Relaxed structures from a DFT study of B at the coincidence interface of Mo(110) with O-terminated α-quartz SiO2(0001)

They can include metastable forms and reference structures, such as a clean host or a free molecule. Learned potentials proposed many of the starting structures, and made any amorphous part.

A slab (BMo101O72Si30, net moment 3.5 μB), relaxed in r2SCAN with the first 35 atoms held:
204
Lattice="-5.4572 7.7176 0 -11.8239 -5.1451 0 0 0 35.64" pbc="T T F"
Si -12.531 -2.792 15.338
Si -7.523 -2.19 15.453
Si -14.877 1.474 15.468
Si -10.098 1.715 15.466
Si -5.642 1.717 15.479
Si -8.305 5.784 15.452
O -11.284 -2.181 16.149
O -13.486 1.748 16.289
O -7.02 1.66 16.337
O -9.639 5.588 16.342
O -8.462 -3.113 16.423
O -1.855 1.932 16.425
O -6.837 -1.115 16.478
O -10.925 0.724 16.47
O -9.459 2.805 16.505
O -16.039 1.476 16.639
O -4.506 1.902 16.625
O -7.241 6.363 16.605
Mo -7.851 2.904 17.947
Mo -13.236 3.101 17.922
Mo -7.103 0.399 17.982
Mo -1.542 0.508 18.017
Mo -12.432 0.595 17.952
Mo -11.426 -2.147 18.101
Mo -5.852 -2.061 18.081
Mo -5.995 5.548 18.121
Mo -8.857 -2.112 18.238
Mo -9.684 0.322 18.194
Mo -16.141 3.01 18.227
Mo -5.123 3.145 18.238
Mo -2.332 3.076 18.17
Mo -10.656 3.222 18.189
Mo -8.697 5.745 18.187
Mo -15.092 0.411 18.263
Mo -4.177 0.569 18.258
O -3.896 0.277 6.485
O -6.86 4.254 6.539
O -13.828 -0.562 6.607
O -9.392 -0.786 6.691
O -11.236 -4.009 6.811
O -12.032 2.915 6.928
O -3.337 3.757 7.009
O -8.006 1.273 7.316
O -9.923 -3.292 7.409
O -9.965 5.653 7.543
O -5.919 -2.208 7.765
Si -3.982 -0.505 7.878
Si -8.975 0.087 7.99
O -8.261 2.53 7.992
Si -6.903 3.513 7.961
Si -13.981 -1.166 8.094
Si -11.834 3.93 8.134
Si -10.667 -4.456 8.258
O -5.565 2.687 8.343
O -15.46 1.84 8.544
O -2.568 -0.827 8.634
O -13.082 -2.365 8.65
O -10.212 0.74 8.808
O -4.877 0.246 9.012
O -13.193 4.336 8.97
O -8.119 -0.747 9.078
O -10.803 3.3 9.224
O -7.198 4.451 9.258
O -14.226 -0.263 9.403
O -11.468 -4.103 9.622
Si -5.302 1.688 9.575
Si -7.908 5.781 9.803
Si -7.825 -2.078 9.923
Si -15.121 0.988 9.872
Si -10.451 1.889 9.908
Si -12.432 -2.869 10.033
O -9.347 5.401 10.413
O -6.626 1.548 10.468
O -4.173 2.328 10.548
O -4.626 5.587 10.604
O -6.478 -1.939 10.789
O -11.566 -1.732 10.797
O -11.691 1.451 10.852
O -14.289 1.871 10.938
O -9.177 2.035 10.891
O -9.016 -2.296 10.984
O -7.065 6.394 11.043
O -1.709 1.795 11.11
Si -5.053 -2.103 11.478
Si -7.754 1.773 11.565
Si -3.099 2.325 11.734
Si -5.652 6.097 11.736
Si -10.322 -1.904 11.812
Si -12.938 1.743 11.806
O -4.794 -0.749 12.318
O -16.894 2.272 12.421
O -2.98 3.815 12.37
O -7.736 0.437 12.489
O -7.456 3.028 12.544
O -10.477 4.38 12.542
O -12.768 3.135 12.633
O -10.135 -0.537 12.669
O -10.549 -3.065 12.899
O -13.065 0.548 12.893
O -5.829 5.034 12.939
O -3.481 1.384 12.988
Si -13.956 -0.616 13.541
Si -8.804 -0.185 13.512
Si -4.16 0.043 13.537
Si -11.523 3.648 13.519
Si -10.946 -4.454 13.56
Si -6.678 3.882 13.647
O -8.312 -1.535 14.231
O -13.038 -1.718 14.265
O -3.034 -0.808 14.324
O -10.918 2.356 14.262
O -15.161 2.646 14.406
O -5.639 2.991 14.503
O -12.147 -4.183 14.612
O -5.335 0.404 14.607
O -14.887 0.049 14.707
O -8.98 0.847 14.731
O -7.734 4.464 14.745
O -11.862 4.63 14.749
Mo -11.513 1.797 20.227
Mo -8.725 1.765 20.245
Mo -12.398 -3.367 20.338
Mo -9.653 -3.391 20.311
Mo -13.25 -0.811 20.316
Mo -10.594 -0.781 20.331
Mo -7.817 -0.83 20.333
Mo -5.132 -0.786 20.292
Mo -14.176 1.759 20.282
Mo -6.05 1.794 20.29
Mo -3.267 1.77 20.311
Mo -9.642 4.334 20.304
Mo -12.404 4.378 20.337
Mo -6.948 4.355 20.298
Mo -4.183 4.352 20.348
Mo -5.144 6.933 20.293
Mo -2.356 -0.798 20.372
Mo -8.754 -2.072 22.546
Mo -6.01 -2.095 22.541
Mo -15.111 0.492 22.541
Mo -12.377 0.493 22.546
Mo -9.669 0.498 22.517
Mo -6.934 0.485 22.54
Mo -1.477 0.486 22.547
Mo -13.283 3.058 22.534
Mo -10.552 3.054 22.526
Mo -7.842 3.055 22.537
Mo -8.756 5.637 22.545
Mo -11.469 -2.098 22.559
Mo -4.21 0.491 22.558
Mo -5.112 3.049 22.553
Mo -16.014 3.052 22.552
Mo -2.376 3.069 22.561
Mo -6.013 5.618 22.564
Mo -12.383 -3.369 24.766
Mo -9.645 -3.371 24.771
Mo -13.295 -0.8 24.771
Mo -10.557 -0.793 24.775
Mo -7.84 -0.794 24.765
Mo -5.106 -0.798 24.779
Mo -2.384 -0.801 24.781
Mo -14.201 1.77 24.777
Mo -11.472 1.77 24.766
Mo -8.747 1.775 24.769
Mo -6.024 1.781 24.774
Mo -3.289 1.771 24.784
Mo -12.385 4.344 24.761
Mo -9.654 4.344 24.774
Mo -4.192 4.341 24.796
Mo -6.934 4.353 24.769
Mo -5.111 6.917 24.768
Mo -11.484 -2.098 27.007
Mo -8.748 -2.097 27.016
Mo -6.019 -2.08 27.016
Mo -15.119 0.481 27.009
Mo -12.391 0.492 27.019
Mo -9.67 0.479 27.024
Mo -6.932 0.484 27.019
Mo -4.208 0.502 27.023
Mo -1.452 0.498 27.017
Mo -2.357 3.049 27.048
Mo -16.019 3.057 26.981
Mo -13.285 3.063 27.018
Mo -10.569 3.069 27.015
Mo -7.834 3.055 27.025
Mo -5.115 3.068 27.012
Mo -8.739 5.645 27.032
Mo -6.013 5.637 27.015
B -11.964 -3.664 28.689
Mo -9.713 -3.373 29.111
Mo -10.589 -0.805 29.11
Mo -7.829 -0.799 29.135
Mo -5.132 -0.813 29.143
Mo -2.373 -0.787 29.11
Mo -13.304 -0.744 29.108
Mo -14.19 1.765 29.12
Mo -11.466 1.793 29.144
Mo -8.766 1.764 29.138
Mo -6.011 1.768 29.148
Mo -3.347 1.774 29.104
Mo -12.38 4.338 29.148
Mo -6.899 4.334 29.147
Mo -9.655 4.374 29.135
Mo -4.216 4.353 29.14
Mo -5.108 6.97 29.114

A slab (BMo101O72Si30), relaxed in r2SCAN with the first 35 atoms held:
204
Lattice="-5.4572 7.7176 0 -11.8239 -5.1451 0 0 0 35.64" pbc="T T F"
Si -12.531 -2.792 15.338
Si -7.523 -2.19 15.453
Si -14.877 1.474 15.468
Si -10.098 1.715 15.466
Si -5.642 1.717 15.479
Si -8.305 5.784 15.452
O -11.284 -2.181 16.149
O -13.486 1.748 16.289
O -7.02 1.66 16.337
O -9.639 5.588 16.342
O -8.462 -3.113 16.423
O -1.855 1.932 16.425
O -6.837 -1.115 16.478
O -10.925 0.724 16.47
O -9.459 2.805 16.505
O -16.039 1.476 16.639
O -4.506 1.902 16.625
O -7.241 6.363 16.605
Mo -7.851 2.904 17.947
Mo -13.236 3.101 17.922
Mo -7.103 0.399 17.982
Mo -1.542 0.508 18.017
Mo -12.432 0.595 17.952
Mo -11.426 -2.147 18.101
Mo -5.852 -2.061 18.081
Mo -5.995 5.548 18.121
Mo -8.857 -2.112 18.238
Mo -9.684 0.322 18.194
Mo -16.141 3.01 18.227
Mo -5.123 3.145 18.238
Mo -2.332 3.076 18.17
Mo -10.656 3.222 18.189
Mo -8.697 5.745 18.187
Mo -15.092 0.411 18.263
Mo -4.177 0.569 18.258
O -13.922 -1.763 6.719
O -2.941 1.158 6.788
O -8.335 2.964 6.901
O -11.488 -4.193 6.971
O -9.744 1.008 6.982
B -9.594 2.378 6.999
O -4.154 -1.312 7.124
O -3.228 2.592 7.094
O -10.714 3.204 7.125
O -10.214 -3.384 7.516
O -11.571 -0.799 7.766
O -5.31 -1.823 7.885
Si -3.646 0.105 7.888
Si -13.08 -1.273 8.109
Si -10.161 -0.015 8.182
Si -11.174 4.29 8.238
Si -10.801 -4.632 8.374
O -7.323 -3.103 8.445
Si -7.721 3.289 8.378
O -15.429 1.738 8.493
O -8.858 -0.948 8.631
O -6.138 2.966 8.626
O -4.891 0.735 8.661
O -7.779 4.867 8.726
O -13.146 -2.634 8.947
O -2.522 -0.303 8.993
O -13.926 -0.229 9.036
O -8.666 2.423 9.318
Si -7.95 -2.013 9.489
O -10.588 0.841 9.458
Si -5.428 1.907 9.608
Si -14.855 0.877 9.744
O -10.734 3.681 9.677
O -11.524 -4.405 9.8
Si -7.993 6.012 9.815
Si -12.453 -3.154 10.271
Si -10.128 2.2 10.264
O -6.658 -1.609 10.457
O -4.189 2.456 10.522
O -8.997 -2.6 10.612
O -6.528 1.353 10.642
O -4.297 5.491 10.634
O -9.396 5.809 10.561
O -14.026 1.836 10.744
O -11.532 -1.978 10.898
O -6.833 6.083 10.938
O -1.769 1.612 11.344
O -11.442 1.999 11.339
Si -5.339 -1.963 11.35
O -9.127 1.976 11.579
Si -10.111 -2.076 11.662
Si -5.415 6.031 11.679
Si -7.568 1.765 11.79
Si -3.186 2.28 11.77
Si -12.887 1.845 11.892
O -16.804 2.305 12.316
O -5.146 -0.761 12.424
O -9.777 -0.653 12.363
O -2.981 3.74 12.438
O -10.851 4.474 12.363
O -7.079 3.148 12.479
O -13.08 0.515 12.824
O -7.452 0.531 12.842
O -10.297 -3.117 12.877
O -13.04 3.115 12.932
O -3.722 1.339 12.962
O -5.584 5.146 13.04
Si -10.9 -4.446 13.504
Si -13.94 -0.619 13.538
Si -8.711 -0.209 13.489
Si -4.319 -0.027 13.542
Si -11.632 3.666 13.513
Si -6.481 3.988 13.682
O -8.331 -1.578 14.243
O -13.004 -1.668 14.312
O -3.128 -0.863 14.279
O -10.863 2.448 14.271
O -12.144 -4.122 14.508
O -15.217 2.638 14.452
O -5.542 3.038 14.59
O -14.86 0.05 14.72
O -5.364 0.352 14.726
O -9.096 0.729 14.741
O -7.623 4.512 14.741
O -11.822 4.653 14.797
Mo -11.514 1.796 20.226
Mo -8.727 1.765 20.245
Mo -12.398 -3.367 20.341
Mo -9.656 -3.391 20.313
Mo -13.249 -0.812 20.319
Mo -10.595 -0.781 20.331
Mo -7.818 -0.831 20.333
Mo -5.131 -0.786 20.291
Mo -14.177 1.759 20.283
Mo -6.051 1.795 20.289
Mo -3.265 1.77 20.311
Mo -9.642 4.335 20.304
Mo -12.407 4.379 20.338
Mo -6.948 4.356 20.298
Mo -5.144 6.933 20.295
Mo -2.355 -0.797 20.373
Mo -4.183 4.353 20.35
Mo -8.76 -2.071 22.547
Mo -6.011 -2.094 22.535
Mo -15.112 0.492 22.545
Mo -12.376 0.492 22.549
Mo -9.671 0.498 22.515
Mo -6.934 0.482 22.537
Mo -5.111 3.047 22.55
Mo -13.287 3.06 22.535
Mo -10.553 3.055 22.524
Mo -7.842 3.055 22.535
Mo -8.756 5.637 22.542
Mo -11.47 -2.102 22.569
Mo -4.206 0.488 22.556
Mo -1.474 0.487 22.556
Mo -16.018 3.053 22.555
Mo -2.374 3.068 22.563
Mo -6.017 5.62 22.566
Mo -12.382 -3.37 24.796
Mo -9.651 -3.38 24.785
Mo -13.297 -0.802 24.774
Mo -10.564 -0.803 24.789
Mo -7.84 -0.796 24.757
Mo -5.106 -0.798 24.77
Mo -2.378 -0.792 24.794
Mo -14.205 1.771 24.779
Mo -11.474 1.768 24.761
Mo -8.748 1.774 24.758
Mo -6.021 1.779 24.762
Mo -3.289 1.774 24.786
Mo -12.387 4.343 24.751
Mo -9.657 4.345 24.763
Mo -4.194 4.343 24.788
Mo -6.932 4.353 24.762
Mo -5.104 6.923 24.782
Mo -11.485 -2.086 27.035
Mo -8.74 -2.1 27.014
Mo -6.022 -2.081 27
Mo -15.112 0.486 26.991
Mo -12.391 0.491 27.008
Mo -9.667 0.477 27.02
Mo -6.926 0.487 27.005
Mo -4.207 0.503 27.016
Mo -1.46 0.489 27.04
Mo -13.288 3.05 27.001
Mo -7.835 3.049 27.009
Mo -2.358 3.046 27.044
Mo -16.042 3.074 27.041
Mo -10.57 3.072 27.008
Mo -5.115 3.071 26.999
Mo -8.737 5.642 27.025
Mo -6.011 5.63 27.012
Mo -9.583 -3.34 29.095
Mo -10.545 -0.769 29.087
Mo -7.797 -0.765 29.131
Mo -5.153 -0.833 29.133
Mo -2.403 -0.822 29.087
Mo -13.318 -0.7 29.108
Mo -3.362 1.75 29.099
Mo -14.167 1.759 29.134
Mo -11.471 1.817 29.135
Mo -8.749 1.771 29.135
Mo -6.005 1.771 29.139
Mo -12.399 4.349 29.14
Mo -6.93 4.301 29.139
Mo -9.655 4.351 29.133
Mo -4.233 4.364 29.137
Mo -5.084 6.821 29.107

A slab (Mo101O72Si30, net moment 3.1 μB), relaxed in r2SCAN with the first 35 atoms held:
203
Lattice="-5.4572 7.7176 0 -11.8239 -5.1451 0 0 0 35.64" pbc="T T F"
Si -12.531 -2.792 15.338
Si -7.523 -2.19 15.453
Si -14.877 1.474 15.468
Si -10.098 1.715 15.466
Si -5.642 1.717 15.479
Si -8.305 5.784 15.452
O -11.284 -2.181 16.149
O -13.486 1.748 16.289
O -7.02 1.66 16.337
O -9.639 5.588 16.342
O -8.462 -3.113 16.423
O -1.855 1.932 16.425
O -6.837 -1.115 16.478
O -10.925 0.724 16.47
O -9.459 2.805 16.505
O -16.039 1.476 16.639
O -4.506 1.902 16.625
O -7.241 6.363 16.605
Mo -7.851 2.904 17.947
Mo -13.236 3.101 17.922
Mo -7.103 0.399 17.982
Mo -1.542 0.508 18.017
Mo -12.432 0.595 17.952
Mo -11.426 -2.147 18.101
Mo -5.852 -2.061 18.081
Mo -5.995 5.548 18.121
Mo -8.857 -2.112 18.238
Mo -9.684 0.322 18.194
Mo -16.141 3.01 18.227
Mo -5.123 3.145 18.238
Mo -2.332 3.076 18.17
Mo -10.656 3.222 18.189
Mo -8.697 5.745 18.187
Mo -15.092 0.411 18.263
Mo -4.177 0.569 18.258
O -9.529 -0.433 6.596
O -13.951 -1.774 6.716
O -3.04 1.217 6.745
O -7.296 3.25 6.713
O -11.23 3.744 6.712
O -11.422 -3.998 7.047
O -3.316 2.645 6.994
O -4.408 -1.105 7.13
O -10.081 -3.34 7.633
O -5.583 -1.535 7.9
O -11.679 -0.989 7.934
Si -3.844 0.284 7.88
Si -10.194 -0.298 8.091
Si -11.438 4.559 8.108
Si -13.216 -1.366 8.173
Si -7.454 3.591 8.303
Si -10.765 -4.594 8.406
O -5.063 1.077 8.53
O -15.475 1.73 8.483
O -7.531 -2.941 8.593
O -10.55 1.156 8.624
O -7.742 5.164 8.57
O -8.58 2.643 8.877
O -13.333 -2.714 9.038
O -14.059 -0.294 9.048
O -9.008 -0.837 9.111
O -2.807 -0.107 9.07
O -6.003 3.432 9.069
O -10.743 3.748 9.302
Si -14.952 0.842 9.742
Si -5.396 2.101 9.716
Si -10.102 2.264 9.729
O -11.523 -4.394 9.822
Si -8.031 -1.958 9.768
Si -8.078 6.16 9.764
Si -12.485 -3.172 10.298
O -9.437 5.726 10.502
O -6.665 -1.59 10.61
O -4.084 2.38 10.62
O -4.419 5.478 10.592
O -6.488 1.45 10.694
O -11.555 -1.952 10.835
O -14.114 1.754 10.771
O -11.489 1.893 10.796
O -8.988 -2.609 10.917
O -6.924 6.259 10.893
O -9.163 1.874 11.053
Si -5.295 -1.922 11.407
O -1.684 1.582 11.481
Si -5.529 6 11.638
Si -7.72 1.714 11.671
Si -12.771 1.778 11.683
Si -10.244 -2.064 11.772
Si -3.094 2.289 11.867
O -5.026 -0.679 12.401
O -16.85 2.171 12.429
O -2.89 3.798 12.402
O -10.761 4.488 12.383
O -10.023 -0.65 12.534
O -7.492 3.021 12.613
O -7.653 0.423 12.654
O -12.881 0.484 12.718
O -12.88 3.038 12.749
O -10.516 -3.134 12.932
O -5.771 4.955 12.858
O -3.64 1.421 13.113
Si -13.814 -0.567 13.479
Si -8.813 -0.243 13.514
Si -11.592 3.656 13.484
Si -10.975 -4.512 13.561
Si -4.263 0.026 13.584
Si -6.646 3.881 13.641
O -8.354 -1.597 14.244
O -10.813 2.439 14.233
O -12.964 -1.667 14.295
O -3.095 -0.85 14.294
O -15.209 2.673 14.476
O -5.617 2.987 14.515
O -12.195 -4.189 14.592
O -14.776 0.109 14.629
O -5.375 0.342 14.726
O -9.056 0.738 14.77
O -7.657 4.492 14.773
O -11.861 4.618 14.768
Mo -11.515 1.796 20.226
Mo -8.726 1.765 20.245
Mo -12.398 -3.367 20.341
Mo -9.656 -3.391 20.313
Mo -13.25 -0.811 20.32
Mo -10.595 -0.781 20.332
Mo -7.818 -0.831 20.333
Mo -5.131 -0.786 20.291
Mo -14.178 1.759 20.283
Mo -6.051 1.795 20.289
Mo -3.265 1.77 20.311
Mo -9.642 4.336 20.304
Mo -12.407 4.379 20.338
Mo -6.947 4.356 20.297
Mo -5.144 6.934 20.295
Mo -2.355 -0.797 20.372
Mo -4.183 4.353 20.35
Mo -8.76 -2.07 22.547
Mo -6.011 -2.094 22.535
Mo -15.112 0.493 22.545
Mo -12.376 0.493 22.549
Mo -9.671 0.498 22.515
Mo -6.934 0.483 22.537
Mo -5.111 3.047 22.55
Mo -13.287 3.06 22.535
Mo -10.553 3.055 22.524
Mo -7.842 3.055 22.535
Mo -8.756 5.638 22.542
Mo -11.47 -2.101 22.569
Mo -4.206 0.488 22.556
Mo -1.474 0.487 22.556
Mo -16.018 3.053 22.555
Mo -2.374 3.068 22.563
Mo -6.017 5.62 22.566
Mo -12.382 -3.369 24.796
Mo -9.651 -3.38 24.785
Mo -13.297 -0.801 24.774
Mo -10.564 -0.802 24.789
Mo -7.84 -0.796 24.757
Mo -5.106 -0.798 24.77
Mo -2.378 -0.792 24.794
Mo -14.205 1.771 24.779
Mo -11.474 1.768 24.761
Mo -8.748 1.774 24.758
Mo -6.021 1.779 24.762
Mo -3.289 1.774 24.786
Mo -12.387 4.343 24.751
Mo -9.657 4.345 24.763
Mo -4.194 4.344 24.788
Mo -6.932 4.353 24.762
Mo -5.104 6.923 24.782
Mo -11.486 -2.086 27.035
Mo -8.74 -2.1 27.014
Mo -6.022 -2.081 27
Mo -15.112 0.486 26.991
Mo -12.391 0.491 27.008
Mo -9.667 0.477 27.02
Mo -6.926 0.487 27.005
Mo -4.207 0.503 27.016
Mo -1.46 0.489 27.04
Mo -7.836 3.049 27.009
Mo -2.359 3.046 27.044
Mo -16.042 3.074 27.041
Mo -13.288 3.05 27.001
Mo -10.57 3.072 27.008
Mo -5.115 3.072 26.999
Mo -8.737 5.642 27.025
Mo -6.011 5.631 27.012
Mo -9.583 -3.34 29.095
Mo -10.545 -0.769 29.087
Mo -7.797 -0.765 29.131
Mo -5.153 -0.833 29.133
Mo -2.403 -0.822 29.087
Mo -13.318 -0.7 29.108
Mo -3.362 1.75 29.099
Mo -14.167 1.759 29.134
Mo -11.471 1.818 29.135
Mo -8.75 1.771 29.135
Mo -6.005 1.771 29.139
Mo -12.399 4.349 29.14
Mo -6.93 4.301 29.139
Mo -9.655 4.351 29.133
Mo -4.233 4.364 29.136
Mo -5.084 6.822 29.107

A slab (BMo100O72Si30, net moment 3.5 μB), relaxed in r2SCAN with the first 35 atoms held:
203
Lattice="-5.4572 7.7176 0 -11.8239 -5.1451 0 0 0 35.64" pbc="T T F"
Si -12.531 -2.792 15.338
Si -7.523 -2.19 15.453
Si -14.877 1.474 15.468
Si -10.098 1.715 15.466
Si -5.642 1.717 15.479
Si -8.305 5.784 15.452
O -11.284 -2.181 16.149
O -13.486 1.748 16.289
O -7.02 1.66 16.337
O -9.639 5.588 16.342
O -8.462 -3.113 16.423
O -1.855 1.932 16.425
O -6.837 -1.115 16.478
O -10.925 0.724 16.47
O -9.459 2.805 16.505
O -16.039 1.476 16.639
O -4.506 1.902 16.625
O -7.241 6.363 16.605
Mo -7.851 2.904 17.947
Mo -13.236 3.101 17.922
Mo -7.103 0.399 17.982
Mo -1.542 0.508 18.017
Mo -12.432 0.595 17.952
Mo -11.426 -2.147 18.101
Mo -5.852 -2.061 18.081
Mo -5.995 5.548 18.121
Mo -8.857 -2.112 18.238
Mo -9.684 0.322 18.194
Mo -16.141 3.01 18.227
Mo -5.123 3.145 18.238
Mo -2.332 3.076 18.17
Mo -10.656 3.222 18.189
Mo -8.697 5.745 18.187
Mo -15.092 0.411 18.263
Mo -4.177 0.569 18.258
O -3.883 0.287 6.491
O -6.858 4.26 6.544
O -13.825 -0.554 6.608
O -9.4 -0.779 6.689
O -11.232 -3.999 6.815
O -12.014 2.919 6.925
O -3.336 3.764 7.005
O -8.01 1.278 7.311
O -9.921 -3.284 7.419
O -9.955 5.659 7.542
O -5.908 -2.205 7.77
Si -3.973 -0.499 7.883
Si -8.973 0.09 7.989
O -8.262 2.532 7.993
Si -6.904 3.516 7.965
Si -13.983 -1.16 8.094
Si -11.822 3.932 8.134
Si -10.668 -4.45 8.262
O -5.565 2.691 8.345
O -15.461 1.847 8.549
O -2.561 -0.825 8.642
O -13.087 -2.36 8.652
O -10.205 0.738 8.818
O -4.869 0.252 9.015
O -13.182 4.334 8.969
O -8.109 -0.75 9.065
O -10.794 3.3 9.226
O -7.204 4.45 9.264
O -14.232 -0.259 9.404
O -11.475 -4.1 9.623
Si -5.307 1.69 9.578
Si -7.911 5.78 9.809
Si -7.825 -2.078 9.918
Si -15.125 0.992 9.876
Si -10.45 1.889 9.914
Si -12.441 -2.868 10.036
O -9.357 5.407 10.409
O -6.641 1.541 10.455
O -4.193 2.334 10.565
O -4.632 5.592 10.604
O -6.487 -1.934 10.799
O -11.578 -1.733 10.809
O -11.698 1.451 10.848
O -14.294 1.871 10.946
O -9.185 2.037 10.908
O -9.028 -2.296 10.964
O -1.723 1.792 11.104
O -7.073 6.386 11.056
Si -5.057 -2.095 11.48
Si -7.753 1.778 11.566
Si -3.105 2.328 11.739
Si -5.654 6.101 11.741
Si -10.323 -1.903 11.809
Si -12.939 1.745 11.808
O -4.792 -0.739 12.313
O -16.899 2.284 12.415
O -2.978 3.82 12.37
O -7.729 0.449 12.499
O -7.441 3.042 12.53
O -10.476 4.392 12.547
O -12.764 3.137 12.632
O -10.127 -0.535 12.662
O -10.538 -3.062 12.902
O -13.062 0.551 12.898
O -3.479 1.391 12.998
O -5.819 5.045 12.953
Si -13.953 -0.614 13.542
Si -8.8 -0.184 13.512
Si -4.159 0.046 13.539
Si -11.521 3.651 13.52
Si -10.944 -4.451 13.559
Si -6.673 3.887 13.647
O -8.305 -1.535 14.226
O -13.037 -1.718 14.264
O -3.034 -0.809 14.323
O -10.91 2.357 14.256
O -15.162 2.643 14.402
O -5.639 2.99 14.503
O -12.145 -4.181 14.611
O -5.335 0.402 14.609
O -14.885 0.047 14.709
O -8.982 0.84 14.736
O -7.734 4.464 14.744
O -11.862 4.624 14.756
Mo -11.515 1.797 20.23
Mo -8.725 1.763 20.242
Mo -12.398 -3.366 20.34
Mo -9.656 -3.391 20.313
Mo -13.25 -0.81 20.317
Mo -10.596 -0.781 20.331
Mo -7.818 -0.831 20.334
Mo -5.133 -0.786 20.291
Mo -14.178 1.758 20.284
Mo -6.05 1.794 20.289
Mo -3.265 1.769 20.311
Mo -9.642 4.336 20.303
Mo -12.409 4.379 20.336
Mo -6.948 4.356 20.294
Mo -4.182 4.351 20.349
Mo -5.144 6.934 20.295
Mo -2.355 -0.795 20.372
Mo -8.761 -2.071 22.547
Mo -6.01 -2.095 22.538
Mo -15.111 0.492 22.544
Mo -12.378 0.49 22.549
Mo -9.67 0.497 22.516
Mo -6.934 0.482 22.538
Mo -5.11 3.046 22.547
Mo -13.288 3.062 22.538
Mo -10.556 3.05 22.517
Mo -7.844 3.055 22.537
Mo -8.76 5.637 22.541
Mo -11.469 -2.098 22.567
Mo -4.205 0.488 22.555
Mo -1.475 0.489 22.558
Mo -16.02 3.055 22.555
Mo -2.373 3.065 22.565
Mo -6.015 5.619 22.562
Mo -6.935 4.345 24.744
Mo -12.383 -3.369 24.799
Mo -9.657 -3.378 24.793
Mo -13.295 -0.804 24.777
Mo -10.567 -0.802 24.792
Mo -7.843 -0.795 24.759
Mo -5.105 -0.797 24.773
Mo -2.373 -0.791 24.784
Mo -14.207 1.774 24.779
Mo -11.47 1.771 24.763
Mo -8.75 1.775 24.757
Mo -6.013 1.773 24.77
Mo -3.292 1.775 24.787
Mo -12.387 4.343 24.753
Mo -9.658 4.344 24.762
Mo -4.193 4.343 24.787
Mo -5.102 6.93 24.773
Mo -11.498 -2.087 27.047
Mo -8.744 -2.1 27.017
Mo -6.028 -2.074 27.004
Mo -15.102 0.491 26.996
Mo -12.393 0.498 27.01
Mo -9.66 0.479 27.026
Mo -6.924 0.492 27.004
Mo -4.183 0.481 27.043
Mo -1.478 0.465 27.039
Mo -16.057 3.073 27.047
Mo -13.288 3.054 27.007
Mo -10.567 3.081 27.014
Mo -7.828 3.051 27.005
Mo -5.122 3.071 26.989
Mo -8.734 5.633 26.997
Mo -6.013 5.618 26.976
Mo -2.363 3.05 27.051
B -7.465 6.595 28.654
Mo -5.192 6.826 29.045
Mo -9.575 -3.335 29.1
Mo -10.549 -0.765 29.092
Mo -7.794 -0.766 29.133
Mo -5.165 -0.831 29.095
Mo -13.306 -0.678 29.117
Mo -14.178 1.759 29.134
Mo -11.453 1.838 29.133
Mo -8.737 1.778 29.135
Mo -5.977 1.785 29.138
Mo -3.424 1.815 29.085
Mo -4.216 4.348 29.128
Mo -12.402 4.353 29.136
Mo -9.634 4.37 29.104
Mo -6.936 4.366 29.104
